Relaxed crystal structures

Al5O3N3 (Pmm2), relaxed in r2SCAN:
{"group": "Pmm2", "cell": {"a": 3.059, "b": 9.286, "c": 4.369}, "sites": [["Al", "1a", 0, 0, 0], ["Al", "2g", 0, 0.3354, 0.0098], ["Al", "2h", 0.5, 0.1653, 0.5042], ["O", "1b", 0, 0.5, 0.8452], ["O", "2h", 0.5, 0.3075, 0.2291], ["N", "1c", 0.5, 0, 0.2529], ["N", "2g", 0, 0.1696, 0.7497]]}

Rb2Ca(TeO3)2 (R-3m), relaxed in r2SCAN:
{"group": "R-3m", "cell": {"a": 6.085, "c": 19.975}, "sites": [["Rb", "6c", 0, 0, 0.1889], ["Ca", "3a", 0, 0, 0], ["Te", "6c", 0, 0, 0.3696], ["O", "18h", 0.1597, 0.8403, 0.5906]]}
